Relaxed structures: amorphous SiO2/HfO2 with an oxide layer of 50% C and 50% Cs

Each slab has the added oxide between SiO2 below and HfO2 above. Learned potentials melted, quenched and relaxed it. DFT then relaxed only its middle, for up to 12 steps.

A slab (C4Cs4Hf24O106Si24), relaxed in r2SCAN:
162
Lattice="10.5 0 0 0 10.5 0 0 0 31" pbc="T T F"
O 1.678 7.81 5.46
O 2.26 10.498 5.693
O 1.025 2.388 5.903
O 9.948 6.637 5.925
O 1.518 5.007 5.958
O 4.038 8.484 6.112
O 7.526 5.428 6.231
Si 1.042 6.544 6.242
Si 2.509 8.99 6.218
Si 2.102 1.363 6.568
O 3.497 2.172 6.558
O 5.747 3.474 6.633
O 5.216 6.1 6.593
O 5.687 0.768 6.718
Si 0.705 3.779 6.678
O 9.637 4.157 6.651
Si 9.001 5.64 6.78
Si 6.244 4.941 7.079
Si 4.938 7.596 7.121
Si 4.978 2.168 7.173
O 6.199 8.6 7.393
O 1.365 6.654 7.841
O 2.074 9.091 7.771
Si 6.011 10.142 7.859
O 1.629 1.094 8.117
O 0.963 3.523 8.28
O 8.922 6.267 8.272
O 7.383 0.137 8.527
O 4.189 7.248 8.489
O 9.574 1.588 8.576
O 6.573 4.87 8.686
O 4.911 2.234 8.816
Si 1.471 7.997 8.766
Si 0.591 2.062 8.92
O 4.709 10.22 8.885
O 10.448 8.305 9.193
Si 8.236 1.189 9.395
O 7.49 2.582 9.61
Si 9.498 7.03 9.566
Si 4.657 1.03 9.873
Si 7 4.043 10.025
Si 3.824 7.114 10.047
O 2.329 7.788 10.108
O 3.738 5.545 10.408
O 10.383 5.935 10.421
O 0.67 2.082 10.532
O 8.349 7.614 10.558
O 8.626 0.425 10.749
O 3.363 1.42 10.789
O 8.194 4.69 10.912
O 5.823 0.786 10.959
O 5.743 3.924 11.007
O 4.732 7.894 11.1
Si 4.567 4.851 11.629
Si 9.571 5.169 11.61
Si 0.405 2.349 12.107
Si 8.36 7.715 12.196
Si 8.668 0.253 12.342
Si 3.368 2.167 12.267
O 3.567 3.758 12.291
O 10.368 3.896 12.262
Si 5.719 0.409 12.553
O 5.109 5.96 12.612
Cs 1.739 9.207 12.646
O 9.048 9.168 12.626
O 9.266 6.399 12.681
Si 5.274 7.691 12.698
O 9.882 1.266 12.787
O 1.833 2.007 12.84
O 6.922 7.614 12.824
O 5.252 9.441 12.847
O 7.268 0.673 13.05
O 4.541 1.432 13.13
O 4.227 7.631 14.027
C 4.143 8.585 15.007
O 3.075 9.196 15.104
O 8.54 3.647 15.509
O 5.161 8.684 15.748
C 7.421 3.568 15.816
Cs 10.197 6.679 16.027
O 6.296 3.479 16.079
Cs 2.2 1.112 16.463
O 7.564 7.877 16.579
O 1.068 8.899 17.366
O 7.826 5.849 17.546
C 7.299 7.007 17.452
Hf 6.022 9.423 17.602
O 4.401 0.028 17.835
O 7.428 0.164 17.838
Cs 4.125 5.421 17.841
O 6.423 7.343 18.386
C 1.494 8.358 18.388
O 1.585 7.071 18.568
O 1.921 9.124 19.405
O 2.338 1.338 19.477
O 2.026 4.372 19.508
O 5.919 1.684 19.635
O 9.454 1.689 19.603
O 9.415 4.42 19.607
O 6.113 4.498 19.586
O 9.409 6.941 19.609
O 5.893 9.557 19.669
O 9.449 9.706 19.72
Hf 4.261 0.572 19.805
Hf 7.727 5.623 19.83
Hf 7.713 0.562 19.867
Hf 0.546 5.658 19.965
Hf 0.579 0.555 20.098
O 4.125 7.303 20.867
Hf 5.833 3.234 21.105
Hf 2.456 3.25 21.135
O 7.422 7.212 21.109
Hf 9.337 8.333 21.105
O 4.089 2.049 21.22
Hf 9.374 3.096 21.184
Hf 5.79 8.334 21.244
O 0.774 7.203 21.293
Hf 2.457 8.272 21.278
O 0.682 2.032 21.442
O 7.643 2.044 21.354
O 4.018 9.806 21.522
O 7.733 4.571 21.621
O 7.633 9.749 21.587
O 0.713 9.759 21.645
O 4.092 4.462 21.675
O 0.583 4.565 21.665
O 2.377 3.385 23.287
O 5.879 3.385 23.288
O 9.379 3.387 23.29
O 2.379 8.635 23.276
O 5.876 8.637 23.276
O 9.379 8.64 23.274
O 2.378 0.661 23.47
O 5.878 0.662 23.474
O 9.378 0.666 23.472
O 2.379 5.909 23.481
O 5.879 5.91 23.48
O 9.379 5.912 23.47
Hf 0.628 4.795 23.771
Hf 4.128 4.795 23.772
Hf 7.629 4.794 23.772
Hf 0.627 10.047 23.758
Hf 4.127 10.045 23.756
Hf 7.628 10.048 23.757
Hf 2.378 2.127 24.866
Hf 5.878 2.127 24.868
Hf 9.379 2.128 24.87
Hf 2.379 7.383 24.863
Hf 5.88 7.384 24.862
Hf 9.379 7.382 24.857
O 0.629 3.421 25.243
O 4.127 3.421 25.241
O 7.627 3.42 25.244
O 0.627 8.673 25.229
O 4.126 8.674 25.23
O 7.625 8.673 25.226
O 0.628 0.978 25.289
O 4.127 0.979 25.287
O 7.628 0.978 25.29
O 0.624 6.233 25.292
O 4.129 6.234 25.295
O 7.632 6.234 25.292

A slab (C4Cs4Hf24O106Si24), relaxed in r2SCAN:
162
Lattice="10.5 0 0 0 10.5 0 0 0 30" pbc="T T F"
O 0.426 2.668 5.001
O 3.056 2.138 5.124
O 5.72 2.302 5.066
O 8.345 2.953 5.154
O 6.562 4.777 5.632
Si 6.883 3.196 5.762
Si 4.426 1.811 5.915
Si 9.728 3.36 5.862
Si 1.737 2.535 5.957
O 10.031 4.957 5.987
O 4.343 6.039 5.956
O 3.531 8.483 6.035
O 1.696 6.511 6.135
O 4.562 0.267 6.291
Si 3.181 6.99 6.537
O 1.871 3.975 6.726
Si 5.746 5.693 6.681
Si 0.891 5.282 6.827
O 1.403 1.349 7.033
O 6.633 6.939 7.169
Si 4.098 9.515 7.157
O 4.299 2.592 7.338
O 6.863 2.815 7.356
O 9.836 2.84 7.416
O 9.449 0.381 7.891
Si 0.095 1.511 7.989
O 5.412 4.876 8.042
O 5.341 8.984 8.047
Si 5.512 3.273 8.157
O 3.284 7.019 8.171
O 7.892 8.933 8.219
O 2.936 9.624 8.309
O 0.522 5.616 8.366
Si 6.588 8.017 8.373
Si 8.573 10.155 9.036
Si 2.752 8.226 9.163
O 1.154 8.031 9.255
O 0.433 1.921 9.515
O 5.668 2.667 9.593
O 7.391 0.575 9.716
Si 0.556 6.587 9.651
Cs 8.669 4.102 9.809
O 6.494 7.224 9.814
O 9.658 9.793 10.161
O 9.607 6.934 10.306
Si 6.301 1.481 10.508
O 1.41 5.719 10.644
O 3.413 8.028 10.605
O 4.988 0.695 11.033
O 2.481 1.805 11.046
Si 0.9 2.163 11.084
O 6.217 4.895 11.296
Si 6.411 6.52 11.327
O 0.653 3.651 11.621
Si 10.41 9.945 11.591
O 6.993 2.358 11.685
O 1.481 9.633 11.832
O 10.405 1.074 11.89
Si 3.843 1.551 11.881
Si 9.376 7.181 11.928
O 7.805 6.851 12.104
Si 3.599 7.38 12.114
O 5.198 7.126 12.177
O 4.532 2.959 12.278
Si 1.278 5.23 12.251
Si 6.065 3.617 12.391
O 9.621 8.75 12.412
O 2.73 6.099 12.527
O 10.418 6.185 12.664
O 3.428 0.595 13.11
O 3.289 8.506 13.243
Si 2.381 9.841 13.217
O 6.533 3.882 13.835
O 1.552 4.479 13.752
O 1.478 2.348 14.342
C 0.836 3.476 14.273
Cs 8.288 1.333 14.438
O 1.469 10.047 14.511
O 10.187 3.638 14.677
Cs 1.049 7.139 15.787
O 5.75 10.117 15.931
Hf 1.371 1.003 15.978
Cs 4.739 2.958 15.953
O 8.522 5.787 16.102
O 4.296 8.314 16.127
C 5.006 9.223 16.054
C 8.214 4.668 16.175
O 7.865 3.569 16.28
O 10.266 0.493 16.906
O 2.911 0.481 16.99
O 1.507 2.885 16.99
O 2.649 4.828 16.981
C 1.877 3.977 17.5
O 1.764 7.17 18.631
O 1.461 4.273 18.719
O 4.9 1.541 18.837
O 8.145 1.548 18.787
O 7.976 4.439 18.846
O 4.788 6.806 18.838
O 4.904 9.544 18.844
O 8.202 9.476 18.835
Hf 9.83 0.258 18.886
O 4.75 4.274 18.894
Hf 3.212 0.253 18.995
O 1.264 9.915 18.996
Hf 3.071 5.819 19.21
Hf 6.544 0.416 19.346
Hf 6.373 5.465 19.31
O 10.265 1.928 19.953
O 2.792 1.901 20.149
Hf 8.351 3.079 20.252
O 10.057 7.239 20.263
Hf 1.304 8.262 20.271
Hf 4.693 2.922 20.377
O 6.76 7.128 20.362
Hf 4.828 8.232 20.39
Hf 1.187 3.199 20.503
Hf 8.457 8.278 20.48
O 6.546 1.923 20.693
O 3.079 7.102 20.767
O 3.157 9.627 20.783
O 9.931 9.762 20.841
O 9.994 4.252 20.924
O 2.989 4.393 20.856
O 6.405 4.391 20.925
O 6.495 9.641 20.913
O 1.269 3.218 22.536
O 4.771 3.218 22.533
O 8.279 3.216 22.537
O 1.268 8.469 22.526
O 4.77 8.47 22.526
O 8.274 8.465 22.528
O 1.268 0.496 22.72
O 4.773 0.496 22.722
O 8.272 0.493 22.718
O 1.267 5.743 22.728
O 4.768 5.742 22.73
O 8.271 5.742 22.729
Hf 3.016 4.629 23.019
Hf 6.519 4.63 23.02
Hf 10.019 4.625 23.023
Hf 3.018 9.882 23.006
Hf 6.521 9.879 23.01
Hf 10.02 9.876 23.006
Hf 1.268 1.961 24.116
Hf 4.771 1.965 24.115
Hf 8.272 1.958 24.115
Hf 1.267 7.217 24.112
Hf 4.767 7.218 24.113
Hf 8.27 7.215 24.115
O 3.019 0.814 24.535
O 6.524 0.814 24.538
O 10.018 0.809 24.536
O 3.021 3.255 24.49
O 6.519 3.256 24.49
O 10.02 3.253 24.498
O 3.016 6.068 24.543
O 6.519 6.07 24.542
O 10.017 6.066 24.546
O 3.016 8.509 24.478
O 6.515 8.51 24.485
O 10.019 8.508 24.484

A slab (C4Cs4Hf24O106Si24), relaxed in r2SCAN:
162
Lattice="10.5 0 0 0 10.5 0 0 0 31" pbc="T T F"
O 8.34 2.939 5.456
O 9.342 5.638 5.695
O 2.795 9.296 5.886
O 4.373 0.968 6.044
O 0.24 7.899 6.019
O 0.444 3.66 6.054
Si 9.357 4.074 6.142
O 2.63 5.498 6.16
O 7.881 7.636 6.416
O 5.598 9.187 6.466
O 5.832 3.13 6.584
Si 9.432 7.019 6.563
Si 4.148 9.952 6.591
O 2.979 3.093 6.661
Si 1.805 4.212 6.786
O 5.072 6.774 6.754
Si 1.552 8.604 6.759
Si 4.413 2.364 6.892
Si 7.42 2.819 6.864
Si 6.339 7.835 7.03
Si 3.541 6.37 7.209
O 8.438 3.956 7.54
O 2.469 7.542 7.623
O 0.802 9.751 7.622
O 7.462 1.465 7.797
O 9.897 6.681 8.103
O 1.189 4.68 8.243
O 3.784 10.035 8.184
O 4.423 2.023 8.481
O 3.766 5.393 8.483
O 6.7 7.83 8.608
O 9.77 1.144 8.848
Si 0.62 0.262 8.862
O 1.883 1.278 8.862
Si 3.447 0.871 9.045
Si 0.252 5.694 9.104
Si 8.202 1.289 9.252
O 7.52 10.398 9.758
O 9.804 4.722 9.993
Si 4.349 5.196 9.993
O 5.878 5.754 10.024
Si 6.763 7.12 10.041
O 0.508 9.854 10.187
O 0.997 6.602 10.261
O 8.24 6.66 10.434
O 8.014 2.324 10.456
O 3.73 0.969 10.63
O 4.072 3.721 10.601
O 3.67 6.256 11.034
O 6.507 8.323 11.101
Si 8.941 5.425 11.174
Si 7.298 9.752 11.225
Si 3.702 2.369 11.501
Si 10.465 9.753 11.706
O 8.836 9.65 11.826
O 7.944 4.419 11.903
Si 0.736 6.847 11.869
O 2.17 2.559 12.038
Si 8.36 2.849 11.969
O 6.356 0.068 12.212
O 9.96 2.745 12.228
O 9.914 6.045 12.305
O 0.599 8.387 12.261
O 0.577 0.46 12.561
O 4.825 2.188 12.622
Si 3.47 6.209 12.608
Si 0.812 2.048 12.811
O 1.91 6.3 12.861
O 7.457 2.182 13.102
Si 6.055 1.295 13.276
O 4.284 5.016 13.481
O 4.519 7.168 13.523
C 5.03 6.006 14.06
O 1.106 2.268 14.38
Cs 7.658 8.722 14.64
O 5.816 0.853 14.746
O 5.924 5.896 14.84
O 9.906 3.486 15.252
C 0.374 2.76 15.508
O 0.232 9.219 15.73
Cs 7.166 3.208 16.307
Cs 2.994 0.319 16.431
O 0.859 2.398 16.597
C 10.317 9.395 16.878
O 7.616 7.218 17.083
O 9.087 9.927 17.057
Cs 0.456 5.351 17.887
C 6.674 7.255 17.863
O 0.477 9.104 17.951
O 6.011 6.243 18.285
O 6.271 8.484 18.345
O 6.707 1.025 18.491
Hf 7.886 9.929 18.647
O 8.839 8.139 19.631
O 2.111 3.234 19.668
O 9.358 0.305 19.802
O 9.695 3.399 19.777
O 4.271 0.105 19.87
O 1.5 0.24 19.895
O 4.937 3.607 19.875
O 4.008 7.131 20.008
Hf 5.632 1.705 20.121
O 1.087 7.233 20.061
Hf 0.311 9.014 20.095
Hf 0.649 2.061 20.201
Hf 5.522 5.57 20.24
Hf 5.201 8.78 20.285
O 7.435 5.155 20.586
O 6.835 10.054 20.624
O 6.454 7.372 21.059
O 7.251 2.143 21.229
Hf 8.411 7.12 21.347
Hf 3.097 3.64 21.394
Hf 8.65 3.768 21.36
Hf 2.892 0.193 21.502
Hf 2.532 7.051 21.461
Hf 8.38 0.412 21.575
O 1.936 5.211 21.662
O 1.726 9.008 21.711
O 1.857 1.975 21.84
O 4.432 1.829 21.868
O 9.737 1.934 21.941
O 4.506 5.309 21.93
O 9.546 5.527 21.95
O 9.447 8.987 21.9
O 4.304 9.043 21.995
O 3.194 0.196 23.602
O 8.444 0.196 23.591
O 3.194 3.695 23.601
O 8.445 3.695 23.591
O 3.195 7.194 23.602
O 8.446 7.194 23.591
O 0.471 0.19 23.792
O 5.719 0.19 23.796
O 0.472 3.692 23.791
O 5.72 3.69 23.796
O 0.473 7.192 23.789
O 5.72 7.189 23.794
Hf 4.606 1.941 24.088
Hf 9.859 1.941 24.076
Hf 4.606 5.44 24.087
Hf 9.858 5.441 24.076
Hf 4.608 8.94 24.086
Hf 9.859 8.94 24.075
Hf 1.942 0.189 25.184
Hf 7.196 0.189 25.178
Hf 1.941 3.69 25.184
Hf 7.196 3.689 25.178
Hf 1.941 7.19 25.183
Hf 7.195 7.189 25.177
O 8.489 1.943 25.548
O 8.488 5.442 25.546
O 8.488 8.942 25.545
O 0.795 1.94 25.604
O 3.236 1.944 25.56
O 6.049 1.939 25.609
O 0.794 5.441 25.605
O 3.236 5.441 25.559
O 6.048 5.44 25.609
O 0.794 8.939 25.606
O 3.236 8.943 25.558
O 6.048 8.939 25.609

A slab (C4Cs4Hf24O106Si24), relaxed in r2SCAN:
162
Lattice="10.5 0 0 0 10.5 0 0 0 30" pbc="T T F"
O 9.453 3.037 5.048
O 6.88 1.986 5.059
O 0.9 5.006 5.152
O 8.8 5.603 5.273
O 7.811 8.13 5.294
O 8.746 0.333 5.432
O 3.539 5.602 5.45
Si 8.409 1.913 5.634
O 6.226 5.941 5.552
O 4.389 0.881 5.711
Si 9.922 4.499 5.668
O 1.839 7.519 5.662
O 4.967 3.49 5.757
Si 2.026 5.938 5.916
Si 7.684 6.596 5.895
Si 5.539 1.998 5.981
O 10.185 8.838 5.981
Si 8.664 9.329 6.042
O 2.057 10.131 5.963
Si 4.941 5.082 6.068
Si 1.22 8.806 6.405
Si 3.386 0.126 6.752
O 8.416 2.32 7.206
O 10.035 4.465 7.297
O 3.985 9.291 7.438
O 5.978 1.661 7.527
O 1.813 5.718 7.516
O 7.998 6.759 7.509
O 8.048 9.364 7.562
O 4.933 5.23 7.672
O 3.024 1.074 7.996
O 1.264 8.725 8.027
O 1.68 3.224 8.094
Si 0.859 4.606 8.211
O 5.887 7.891 8.221
Si 7.259 2.281 8.321
Si 7.469 8.053 8.361
Si 4.512 8.521 8.739
Si 2.798 2.382 8.879
O 6.739 3.699 8.915
O 10.217 0.153 9.02
Si 5.26 4.375 8.991
O 4.155 3.205 9.16
O 3.593 7.283 9.276
Si 0.64 9.34 9.341
O 7.831 1.406 9.543
O 0.587 4.926 9.777
O 7.714 8.072 9.955
O 10.234 8.204 10.041
Si 9.215 0.828 10.122
O 4.761 9.457 10.06
O 2.211 1.988 10.321
O 5.213 5.385 10.255
O 1.799 9.729 10.382
Si 4 6.426 10.602
O 10.038 2.021 10.843
O 8.36 5.163 10.891
Si 8.91 8.543 10.924
O 2.785 5.491 11.098
O 8.864 10.152 11.185
Si 1.242 5.063 11.264
Si 1.053 2.12 11.431
Si 4.789 9.092 11.686
O 4.456 7.451 11.758
C 7.872 4.769 11.861
Si 1.884 9.881 11.99
O 1.167 3.617 12.053
O 0.5 6.112 12.205
O 9.056 7.805 12.345
O 1.302 0.857 12.425
O 3.437 9.795 12.395
O 6.029 9.543 12.507
O 1.035 8.704 12.708
O 7.396 4.361 12.846
Si 0.023 7.426 13.047
Cs 5.252 1.684 13.617
O 10.418 7.185 14.582
Cs 7.883 9.273 14.741
O 2.35 1.678 15.264
O 7.75 1.848 15.457
Cs 10.493 4.34 15.635
O 5.379 4.783 15.593
Cs 2.281 8.715 15.55
C 6.193 5.51 16.003
O 7.013 6.269 16.376
C 2.359 1.708 16.507
C 7.951 1.769 16.672
O 2.331 2.867 17.129
O 2.371 0.565 17.168
O 8.055 0.616 17.304
O 8.134 2.862 17.385
O 1.013 5.252 18.933
O 3.486 5.262 18.925
O 8.731 5.304 18.914
O 8.723 8.612 18.911
O 3.487 8.665 18.899
O 6.237 8.658 18.93
O 6.232 5.247 18.951
O 1.023 8.667 18.951
O 1.026 1.715 19.073
O 3.604 1.719 19.066
O 6.493 1.715 19.126
Hf 2.384 0 19.216
Hf 2.393 3.435 19.196
Hf 7.463 3.613 19.182
Hf 7.461 10.308 19.151
Hf 2.335 6.959 19.382
Hf 7.595 6.957 19.382
O 9.07 0.145 20.321
O 9.067 3.289 20.368
Hf 10.186 5.191 20.415
Hf 10.178 8.734 20.409
Hf 4.985 1.714 20.516
Hf 4.882 5.211 20.492
Hf 4.89 8.712 20.479
Hf 10.328 1.712 20.587
O 3.814 3.485 20.726
O 3.819 10.436 20.721
O 3.775 6.97 20.807
O 9.066 6.961 20.776
O 1.084 3.51 20.937
O 6.335 3.533 20.948
O 1.058 6.954 20.947
O 1.076 10.419 20.945
O 6.349 10.377 20.93
O 6.327 6.963 20.961
O 5.181 1.713 22.626
O 10.43 1.71 22.623
O 5.18 5.21 22.627
O 10.429 5.206 22.619
O 5.18 8.71 22.626
O 10.428 8.709 22.619
O 2.461 1.709 22.817
O 7.71 1.715 22.821
O 2.46 5.212 22.814
O 7.709 5.213 22.82
O 2.459 8.71 22.819
O 7.709 8.714 22.826
Hf 1.345 3.46 23.1
Hf 6.594 3.463 23.11
Hf 1.347 6.959 23.101
Hf 6.597 6.963 23.111
Hf 1.347 10.46 23.102
Hf 6.598 10.464 23.109
Hf 3.933 1.71 24.209
Hf 9.184 1.712 24.209
Hf 3.931 5.21 24.209
Hf 9.185 5.21 24.207
Hf 3.933 8.709 24.21
Hf 9.187 8.71 24.21
O 2.788 3.463 24.625
O 5.23 3.46 24.586
O 8.039 3.464 24.634
O 10.482 3.461 24.579
O 2.788 6.96 24.631
O 5.231 6.961 24.585
O 8.041 6.961 24.637
O 10.483 6.958 24.576
O 2.788 10.461 24.632
O 5.231 10.46 24.582
O 8.041 10.466 24.636
O 10.483 10.455 24.578

A slab (C4Cs4Hf24O106Si24), relaxed in r2SCAN:
162
Lattice="10.5 0 0 0 10.5 0 0 0 31" pbc="T T F"
O 8.882 0.385 5.287
O 0.942 1.291 5.381
O 3.593 0.827 5.514
O 0.524 9.231 5.51
O 6.196 0.616 5.6
O 0.556 6.672 5.742
Si 10.387 0.167 5.867
O 2.601 3.229 6.023
Si 7.65 1.052 6.133
Si 2.325 1.642 6.123
O 7.774 2.646 6.08
O 9.667 4.363 6.239
O 2.803 8.039 6.246
O 5.389 7.23 6.429
Si 1.197 8.036 6.362
Si 4.857 0.524 6.498
O 7.023 5.058 6.503
O 4.294 5.002 6.834
Si 0.125 5.529 6.808
Si 8.195 3.984 6.859
Si 5.708 5.776 7.091
Si 4.173 8.086 7.107
Si 2.924 4.26 7.238
O 4.696 9.592 7.199
O 10.269 0.291 7.478
O 1.544 5.079 7.468
O 7.701 0.554 7.685
O 2.305 1.253 7.727
O 4.858 1.587 7.756
O 9.619 6.216 7.902
O 0.794 8.129 7.96
O 8.791 8.791 8.382
Si 8.999 10.402 8.388
O 8.339 3.732 8.456
Si 3.509 1.893 8.633
O 3.242 3.494 8.643
O 3.883 7.493 8.601
Si 9.894 7.629 8.638
O 5.988 5.991 8.679
Si 5.14 7.079 9.549
O 9.325 0.397 9.871
O 6.101 8.338 9.901
O 3.53 1.178 10.098
Si 8.484 4.037 10.052
O 9.97 7.273 10.221
O 9.964 4.645 10.331
O 6.824 0.421 10.529
O 2.211 9.296 10.535
O 8.327 2.614 10.754
Si 8.276 1.055 10.909
O 1.748 6.12 10.902
O 4.457 6.529 10.881
O 7.447 4.912 10.956
Si 0.124 5.969 10.954
Si 6.294 9.473 11.036
Si 3.32 10.405 11.078
O 0.779 2.326 11.378
O 4.761 9.798 11.561
O 5.065 3.986 11.718
Si 1.448 9.259 12.017
Si 4.542 5.492 12.09
O 7.463 8.946 12.071
O 10.354 9.289 12.186
Si 6.624 4.405 12.317
O 8.688 0.679 12.424
O 2.372 0.114 12.456
C 0.738 2.352 12.536
O 0.188 5.995 12.636
Si 1.816 6.396 12.57
Si 8.837 9.582 12.84
O 2.031 7.985 12.854
O 3.169 5.543 12.959
O 5.908 5.822 12.952
O 7.219 3.46 13.397
O 0.714 2.396 13.703
O 8.754 9.321 14.374
Cs 4.043 2.925 14.513
O 4.217 10.067 14.622
C 3.091 10.142 14.932
O 1.636 6.179 14.986
Cs 6.24 7.834 14.984
Cs 8.445 1.664 15.278
O 1.988 10.301 15.282
O 8.66 5.924 15.711
C 9.412 5.036 15.784
O 10.146 4.147 15.88
C 2.528 6.167 15.867
O 2.993 5.019 16.32
O 2.992 7.309 16.34
Cs 10.481 8.339 16.481
O 4.86 2.546 17.51
O 4.85 9.669 17.567
O 4.941 6.144 17.667
O 7.824 0.872 18.336
Hf 3.699 4.426 18.3
O 7.829 4.363 18.342
Hf 3.735 7.846 18.324
O 7.842 7.879 18.332
Hf 3.781 0.87 18.456
O 2.47 2.589 18.466
O 2.43 9.656 18.459
O 2.444 6.135 18.618
Hf 6.536 2.645 18.735
Hf 6.614 6.11 18.733
Hf 6.547 9.607 18.747
O 5.489 4.334 19.329
O 5.526 0.879 19.426
O 10.024 2.622 19.415
O 10.006 6.132 19.434
O 5.52 7.909 19.364
O 10.019 9.61 19.398
Hf 9.125 0.875 20.06
Hf 9.131 4.354 20.073
Hf 9.117 7.88 20.102
O 3.071 0.865 20.337
Hf 1.55 2.629 20.316
O 3.047 4.341 20.301
O 3.055 7.923 20.309
Hf 1.552 9.617 20.329
Hf 1.521 6.123 20.391
O 7.602 2.623 20.478
O 7.595 6.128 20.497
O 7.609 9.617 20.487
O 0.586 0.868 20.827
O 0.569 4.362 20.863
O 0.563 7.888 20.873
O 5.051 2.623 21.692
O 5.045 6.126 21.676
O 5.053 9.629 21.695
O 8.544 0.871 22.081
O 8.539 4.37 22.078
O 8.53 7.873 22.094
Hf 4.102 0.876 22.214
O 2.558 2.617 22.204
Hf 4.089 4.371 22.175
O 2.567 6.13 22.212
Hf 4.092 7.88 22.183
O 2.56 9.628 22.213
Hf 7.004 2.625 22.491
Hf 7.004 6.129 22.491
Hf 7.004 9.626 22.494
O 6.114 0.876 23.116
O 0.089 2.616 23.147
O 6.116 4.377 23.109
O 6.113 7.876 23.118
O 0.088 6.122 23.15
O 0.088 9.62 23.159
Hf 9.526 0.874 23.864
Hf 9.528 4.375 23.851
Hf 9.526 7.875 23.859
O 3.166 0.872 24.037
O 3.168 4.376 24.035
O 3.17 7.875 24.047
Hf 1.84 2.621 24.084
Hf 1.841 6.123 24.086
Hf 1.841 9.62 24.089
O 8.312 2.624 24.21
O 8.31 6.119 24.206
O 8.309 9.62 24.217
O 0.801 0.875 24.933
O 0.801 4.37 24.924
O 0.8 7.869 24.931

A slab (C4Cs4Hf24O106Si24), relaxed in r2SCAN:
162
Lattice="10.5 0 0 0 10.5 0 0 0 31" pbc="T T F"
O 8.595 2.858 5.498
O 0.786 3.398 5.674
O 10.207 0.818 5.762
O 5.875 2.416 5.819
O 2.65 5.409 5.836
O 3.262 2.797 5.973
O 3.583 8.041 6.046
O 1.741 9.798 6.038
Si 10.053 2.413 6.1
O 4.184 0.282 6.258
Si 7.246 3.088 6.399
Si 2.167 3.931 6.377
Si 4.482 1.883 6.503
O 9.866 8.601 6.456
O 5.073 6.066 6.61
O 7.477 7.368 6.648
Si 3.209 9.513 6.634
Si 0.245 10.005 6.572
O 7.181 4.684 6.682
Si 3.532 6.531 6.65
Si 6.567 6.095 7.185
Si 8.673 8.107 7.48
O 10.048 2.59 7.71
O 7.49 2.323 7.808
O 2.063 4.099 8.012
O 4.572 2.184 8.092
O 2.935 6.519 8.171
O 3.147 9.309 8.236
O 0.291 10.341 8.163
O 8.343 9.506 8.275
Si 8.811 2.454 8.73
O 8.938 7.068 8.749
O 6.499 6.269 8.806
Si 2.335 5.307 9.083
Si 9.527 10.202 9.172
O 4.921 0.029 9.632
Si 4.881 1.645 9.56
O 9.014 1.151 9.654
O 8.798 3.747 9.659
Si 3.694 9.473 9.731
Si 7.673 6.809 9.8
O 0.975 5.723 9.875
O 6.295 2.16 10.155
O 3.4 4.959 10.274
O 4.278 8.161 10.489
O 7.36 8.223 10.531
O 9.981 9.386 10.459
O 3.741 2.145 10.595
O 2.492 10.038 10.667
O 7.826 5.683 10.961
Si 8.563 4.244 11.169
Si 0.56 5.799 11.454
O 7.268 0.25 11.729
Si 6.777 1.796 11.663
O 9.994 4.627 11.835
O 0.006 7.256 11.829
Si 3.378 5.149 11.898
Si 7.288 9.118 11.902
O 7.827 3.027 12.007
Si 10.152 8.822 11.958
Si 4.501 7.96 12.11
Si 3.899 2.178 12.212
O 1.877 5.556 12.349
Si 2.38 10.05 12.296
O 4.371 6.353 12.364
O 5.453 1.865 12.62
O 3.644 3.725 12.649
O 5.929 8.571 12.593
O 8.702 8.894 12.7
O 0.832 9.694 12.677
O 2.883 1.036 12.807
O 3.341 8.85 12.834
O 7.936 5.846 13.984
C 8.784 6.437 14.52
O 9.723 6.953 14.963
Cs 7.204 3.267 15.709
Cs 1.842 4.242 15.696
O 6.888 7.753 15.811
C 6.162 6.91 16.375
O 4.862 7.051 16.538
O 4.467 3.788 16.817
O 9.815 4.304 16.997
O 6.623 5.84 16.964
Cs 9.525 9.25 17.276
O 2.76 1.299 17.465
O 1.749 8.788 17.854
O 6.211 1.669 18.043
Hf 4.676 5.422 17.974
O 2.738 5.947 17.953
C 9.636 3.86 18.14
Hf 4.285 2.324 18.177
O 8.911 2.754 18.303
Cs 5.994 9.147 18.438
Hf 2.309 10.406 18.866
O 6.308 4.157 19.028
Hf 1.839 7.236 19.136
O 0.467 0.462 19.232
O 10.125 4.402 19.204
O 4.195 0.681 19.497
Hf 7.339 2.411 19.497
O 3.839 3.806 19.499
O 5.165 6.595 19.675
O 10.45 7.536 19.734
O 3.116 8.584 19.979
O 8.616 0.685 20.272
Hf 6.575 5.315 20.647
O 7.773 6.771 20.583
C 7.615 0.065 20.864
O 6.541 0.81 20.868
O 7.962 3.786 20.916
O 2.616 6.188 20.956
O 2.23 0.444 21.1
O 1.494 3.66 21.089
Hf 0.248 0.568 21.185
O 7.679 9.381 21.225
Hf 10.039 4.092 21.262
Hf 4.114 7.461 21.336
Hf 3.277 4.194 21.397
Hf 9.348 7.647 21.364
Hf 4.183 0.603 21.488
O 4.587 2.508 21.905
O 10.127 2.254 22.007
O 5.048 5.646 21.983
O 10.183 5.92 21.997
O 4.865 9.265 21.969
O 10.355 9.313 21.971
O 3.665 0.589 23.631
O 8.916 0.595 23.625
O 3.661 4.092 23.629
O 8.91 4.094 23.626
O 3.664 7.593 23.632
O 8.913 7.586 23.629
O 0.941 0.588 23.827
O 6.193 0.589 23.818
O 0.939 4.089 23.831
O 6.189 4.089 23.819
O 0.941 7.583 23.83
O 6.19 7.59 23.82
Hf 5.075 2.338 24.11
Hf 10.326 2.338 24.113
Hf 5.074 5.839 24.109
Hf 10.325 5.836 24.119
Hf 5.074 9.339 24.113
Hf 10.328 9.336 24.112
Hf 2.412 0.586 25.216
Hf 7.662 0.589 25.208
Hf 2.413 4.087 25.218
Hf 7.659 4.088 25.21
Hf 2.412 7.585 25.219
Hf 7.66 7.587 25.211
O 1.264 2.337 25.643
O 3.705 2.338 25.583
O 6.512 2.339 25.636
O 8.953 2.341 25.581
O 1.265 5.836 25.649
O 3.708 5.839 25.585
O 6.513 5.839 25.634
O 8.954 5.838 25.59
O 1.263 9.335 25.642
O 3.706 9.341 25.588
O 6.513 9.339 25.637
O 8.954 9.341 25.579
